Relaxed structures: Y2FeC2

Biaxial strain was applied to Y2FeC2 in the (001) plane. Positive strain is tensile. Indices refer to the conventional cell of the ordered crystal (C2/m). The atoms and the rest of the lattice relaxed, so that the only stress is the imposed one.

Y2FeC2 (C2/m), -3% biaxial strain in the (001) plane, spin-polarized, relaxed in PBEsol (GPAW):
{"group": "C2/m", "cell": {"a": 10.441, "b": 4.822, "c": 6.752, "beta": 121.6}, "sites": [["C", "4i", 0.0218, 0.5, 0.3059], ["C", "4i", 0.1807, 0, 0.1006], ["Fe", "4i", 0.1307, 0.5, 0.6343], ["Y", "4i", 0.0476, 0, 0.2919], ["Y", "4i", 0.181, 0.5, 0.1038]]}

Y2FeC2 (C2/m), -1.5% biaxial strain in the (001) plane, spin-polarized, relaxed in PBEsol (GPAW):
{"group": "C2/m", "cell": {"a": 10.602, "b": 4.896, "c": 6.668, "beta": 121.4}, "sites": [["C", "4i", 0.0186, 0.5, 0.3015], ["C", "4i", 0.1824, 0, 0.104], ["Fe", "4i", 0.13, 0.5, 0.6323], ["Y", "4i", 0.0442, 0, 0.2877], ["Y", "4i", 0.1818, 0.5, 0.1086]]}

Y2FeC2 (C2/m), +1.5% biaxial strain in the (001) plane, spin-polarized, relaxed in PBEsol (GPAW):
{"group": "C2/m", "cell": {"a": 10.925, "b": 5.045, "c": 6.553, "beta": 121.51}, "sites": [["C", "4i", 0.0143, 0.5, 0.2955], ["C", "4i", 0.1851, 0, 0.1102], ["Fe", "4i", 0.1284, 0.5, 0.6305], ["Y", "4i", 0.0396, 0, 0.2817], ["Y", "4i", 0.1825, 0.5, 0.116]]}

Y2FeC2 (C2/m), +3% biaxial strain in the (001) plane, spin-polarized, relaxed in PBEsol (GPAW):
{"group": "C2/m", "cell": {"a": 11.087, "b": 5.12, "c": 6.506, "beta": 121.7}, "sites": [["C", "4i", 0.0125, 0.5, 0.293], ["C", "4i", 0.1864, 0, 0.1136], ["Fe", "4i", 0.1276, 0.5, 0.63], ["Y", "4i", 0.0375, 0, 0.279], ["Y", "4i", 0.1827, 0.5, 0.1196]]}

Y2FeC2 (C2/m), +3% biaxial strain in the (001) plane, other dimensions held, spin-polarized, relaxed in PBEsol (GPAW):
{"group": "C2/m", "cell": {"a": 11.087, "b": 5.12, "c": 6.66, "beta": 122.16}, "sites": [["C", "4i", 0.0145, 0.5, 0.2989], ["C", "4i", 0.1852, 0, 0.1103], ["Fe", "4i", 0.1279, 0.5, 0.6316], ["Y", "4i", 0.0403, 0, 0.2795], ["Y", "4i", 0.1821, 0.5, 0.1118]]}
